Relaxed surfaces of AgVN2 (I-42d)

Miller indices refer to the conventional cell with roughly a = 4.9 Å, c = 8.3 Å. A slab's termination, or an adsorbate's site, needn't be the most stable one. Unless it was free, the lattice is the bulk crystal's, which may come from another functional.

A (101) slab (6 Ag, 12 N and 6 V atoms), relaxed in r2SCAN with the first 8 atoms held:
24
Lattice="4.8868 0 0 -2.4434 4.9541 0 0 0 26.405" pbc="T T F"
Ag 2.443 2.544 11.531
N 0.788 1.004 12.062
Ag 0 4.418 12.594
N -1.222 2.665 13.502
V 0 1.339 13.657
N 1.655 4.753 14.188
V 2.443 3.213 14.719
N 1.222 1.887 14.874
Ag 2.206 4.741 7.627
N 0.663 3.311 7.832
Ag 2.33 1.994 8.513
N 1.182 0.173 9.204
V -0.052 3.705 9.323
N -0.853 2.153 9.915
V -0.048 0.636 10.454
N 1.206 4.268 10.603
Ag 2.459 0.146 15.766
N -1.609 3.536 16.327
Ag 0.098 2.03 16.888
N 3.715 0.285 17.722
V 2.525 3.889 17.899
N 1.745 2.36 18.459
V 2.433 0.782 18.811
N -1.163 4.475 19.083

A (101) slab (12 Ag, 24 N and 12 V atoms), relaxed in r2SCAN:
48
Lattice="4.8868 0 0 0 9.9082 0 0 0 27.3133" pbc="T T F"
N 3.177 8.398 7.427
Ag 4.782 7.147 8.039
Ag 2.4 1.58 8.447
N 1.028 0.022 8.644
N 3.807 5.096 8.715
V 2.38 8.62 8.818
V 0.063 3.798 8.889
N 4.148 2.33 9.323
N 1.636 6.943 9.343
V 4.837 0.629 9.895
V 2.516 5.572 9.922
N 1.307 4.189 10.075
N 3.615 9.282 10.109
Ag 0.006 7.561 11.006
Ag 2.434 2.551 11.186
N 0.775 0.959 11.488
N 3.254 5.979 11.548
Ag 0.029 4.455 12.044
Ag 2.449 9.359 12.071
N 3.726 2.688 13.007
N 1.223 7.608 12.956
V 0.031 1.326 13.099
V 2.458 6.297 13.124
N 1.674 4.736 13.646
N 4.117 9.724 13.667
V 2.474 3.226 14.214
V 0.015 8.163 14.19
N 1.282 1.864 14.307
N 3.667 6.852 14.357
Ag 0.006 5.101 15.242
Ag 2.472 0.097 15.269
N 3.219 3.593 15.826
N 0.81 8.481 15.765
Ag 4.878 2 16.127
Ag 2.449 6.899 16.307
N 3.75 0.363 17.238
N 1.172 5.178 17.205
V 2.394 3.923 17.418
V 0.072 8.888 17.392
N 1.704 2.222 17.99
N 4.08 7.517 17.97
V 2.506 0.754 18.425
V 4.823 5.84 18.495
N 1.363 9.364 18.598
N 3.472 4.53 18.67
Ag 4.843 2.972 18.866
Ag 2.339 7.313 19.274
N 0.734 6.062 19.886

A (112) slab (8 Ag, 16 N and 8 V atoms), relaxed in r2SCAN with the first 12 atoms held:
32
Lattice="5.5239 0 0 0 6.911 0 0 0 25.3437" pbc="T T F"
V 3.362 0 10.889
V 0.6 1.728 10.889
Ag 3.362 3.456 10.889
Ag 0.6 5.183 10.889
N 0.552 2.034 12.672
N 3.314 6.605 12.672
N 2.93 3.762 13.15
N 0.168 4.877 13.15
Ag 1.201 0 13.585
Ag 3.963 1.728 13.585
V 1.201 3.456 13.585
V 3.963 5.183 13.585
N 2.272 6.663 7.483
Ag 2.245 1.774 7.703
N 1.714 3.786 7.726
N 4.585 4.886 7.798
V 0.044 3.555 8.23
V 2.798 5.23 8.189
Ag 0.196 6.793 8.313
N 5.462 3.17 9.963
N 2.748 5.481 10.015
N 5.103 0.314 10.432
N 2.321 1.42 10.498
N 1.143 3.186 15.331
N 3.922 5.46 15.406
N 0.764 0.209 15.91
Ag 1.707 5.167 16.048
N 3.703 1.384 16.06
Ag 4.464 3.426 16.085
V 4.633 6.868 16.297
V 1.833 1.75 16.352
N 1.597 2.022 17.894

A (213) slab (12 Ag, 24 N and 12 V atoms), relaxed in r2SCAN with the first 19 atoms held:
48
Lattice="5.5239 0 0 2.1616 10.7114 0 0 0 24.5617" pbc="T T F"
Ag 3.362 2.666 10.324
Ag 6.124 4.338 10.759
N 5.092 6.416 10.85
N 2.33 7.495 11.13
N 5.475 9.288 11.103
V 3.362 6.01 11.194
V 6.124 7.682 11.629
N 0.552 0.841 11.692
Ag 3.362 9.354 12.063
Ag 3.963 0.315 12.498
N 2.93 2.393 12.589
N 3.314 5.265 12.842
V 1.201 1.987 12.933
N 5.692 3.472 12.87
V 3.963 3.659 13.368
N 6.076 7.53 13.431
Ag 1.201 5.332 13.803
Ag 3.963 7.004 14.238
N 2.93 9.082 14.329
N 2.729 4.019 7.233
Ag 3.082 1.963 7.657
N 3.086 6.749 7.668
N 5.606 5.207 7.867
Ag 6.521 7.257 7.853
V 3.742 5.262 8.091
N 5.223 8.886 8.238
V 1.324 4.112 8.384
Ag 3.1 8.684 8.472
N 7.55 10.451 9.096
N 5.974 2.697 9.161
N 2.552 0.767 9.402
V 5.778 9.982 9.409
V 0.822 1.028 9.841
N 2.72 4.887 9.755
N 1.188 1.375 14.608
V 6.794 8.633 14.708
N 5.814 10.101 14.725
N 3.994 3.465 15.208
V 4.008 10.395 15.181
Ag 4.492 1.3 15.301
Ag 1.76 3.156 15.816
V 4.761 4.867 16.031
N 6.683 7.677 16.335
V 1.841 6.124 16.43
N 3.644 6.103 16.62
N 3.895 10.204 16.791
N 6.275 4.764 16.942
Ag 4.413 8.144 16.975

A (112) slab (32 Ag, 64 N and 32 V atoms), relaxed in r2SCAN with the first 48 atoms held:
128
Lattice="6.911 0 0 0 22.0955 0 0 0 25.3437" pbc="T T F"
V 0 2.162 10.889
Ag 3.456 2.162 10.889
V 1.728 4.924 10.889
Ag 5.183 4.924 10.889
V 0 7.686 10.889
Ag 3.456 7.686 10.889
V 1.728 10.447 10.889
Ag 5.183 10.447 10.889
V 0 13.209 10.889
Ag 3.456 13.209 10.889
V 1.728 15.971 10.889
Ag 5.183 15.971 10.889
V 0 18.733 10.889
Ag 3.456 18.733 10.889
V 1.728 21.495 10.889
Ag 5.183 21.495 10.889
N 6.605 2.21 12.672
N 2.034 4.972 12.672
N 6.605 7.734 12.672
N 2.034 10.496 12.672
N 6.605 13.258 12.672
N 2.034 16.02 12.672
N 6.605 18.782 12.672
N 2.034 21.544 12.672
N 3.762 2.594 13.15
N 4.877 5.355 13.15
N 3.762 8.117 13.15
N 4.877 10.879 13.15
N 3.762 13.641 13.15
N 4.877 16.403 13.15
N 3.762 19.165 13.15
N 4.877 21.927 13.15
Ag 1.728 1.561 13.585
V 5.183 1.561 13.585
Ag 0 4.323 13.585
V 3.456 4.323 13.585
Ag 1.728 7.085 13.585
V 5.183 7.085 13.585
Ag 0 9.847 13.585
V 3.456 9.847 13.585
Ag 1.728 12.609 13.585
V 5.183 12.609 13.585
Ag 0 15.371 13.585
V 3.456 15.371 13.585
Ag 1.728 18.133 13.585
V 5.183 18.133 13.585
Ag 0 20.895 13.585
V 3.456 20.895 13.585
N 6.664 3.257 7.484
N 6.668 8.775 7.483
N 6.664 14.305 7.484
N 6.668 19.823 7.483
Ag 1.775 3.286 7.705
N 3.787 3.817 7.726
Ag 1.78 8.8 7.703
N 3.791 9.332 7.722
Ag 1.775 14.333 7.705
N 3.787 14.865 7.726
Ag 1.78 19.848 7.703
N 3.791 20.38 7.722
N 4.89 0.943 7.795
N 4.89 6.465 7.798
N 4.89 11.99 7.795
N 4.89 17.513 7.798
V 5.232 2.73 8.189
V 3.555 5.485 8.228
V 5.234 8.251 8.188
V 3.562 11.003 8.23
V 5.232 13.777 8.189
V 3.555 16.533 8.228
V 5.234 19.299 8.188
V 3.562 22.051 8.23
Ag 6.795 5.334 8.314
Ag 6.794 10.851 8.31
Ag 6.795 16.382 8.314
Ag 6.794 21.899 8.31
N 3.17 0.06 9.96
N 5.481 2.778 10.014
N 3.167 5.59 9.962
N 5.483 8.303 10.017
N 3.17 11.108 9.96
N 5.481 13.826 10.014
N 3.167 16.638 9.962
N 5.483 19.35 10.017
N 0.316 0.418 10.427
N 0.312 5.948 10.439
N 0.316 11.466 10.427
N 0.312 16.995 10.439
N 1.422 3.21 10.497
N 1.422 8.718 10.5
N 1.422 14.258 10.497
N 1.422 19.766 10.5
N 3.323 4.458 15.346
N 3.323 15.506 15.346
N 5.566 1.555 15.399
N 5.413 7.183 15.388
N 3.11 9.94 15.354
N 5.566 12.603 15.399
N 5.413 18.231 15.388
N 3.11 20.988 15.354
N 0.325 10.388 15.506
N 0.325 21.435 15.506
N 1.443 1.991 15.787
N 1.443 13.039 15.787
Ag 5.388 3.755 15.995
V 0.127 6.659 15.976
Ag 5.178 9.404 15.962
Ag 5.388 14.803 15.995
V 0.127 17.707 15.976
Ag 5.178 20.452 15.962
Ag 3.543 1.168 16.13
Ag 3.024 6.544 16.059
Ag 3.543 12.216 16.13
Ag 3.024 17.591 16.059
N 0.323 4.962 16.186
N 0.323 16.009 16.186
V 0.27 0.902 16.387
V 1.845 3.789 16.369
V 0.27 11.95 16.387
V 1.845 14.837 16.369
V 1.604 9.674 16.487
V 1.604 20.722 16.487
N 1.304 7.784 16.669
N 1.304 18.831 16.669
N 1.3 10.913 17.638
N 1.3 21.961 17.638
N 2.259 3.714 17.885
N 2.259 14.762 17.885
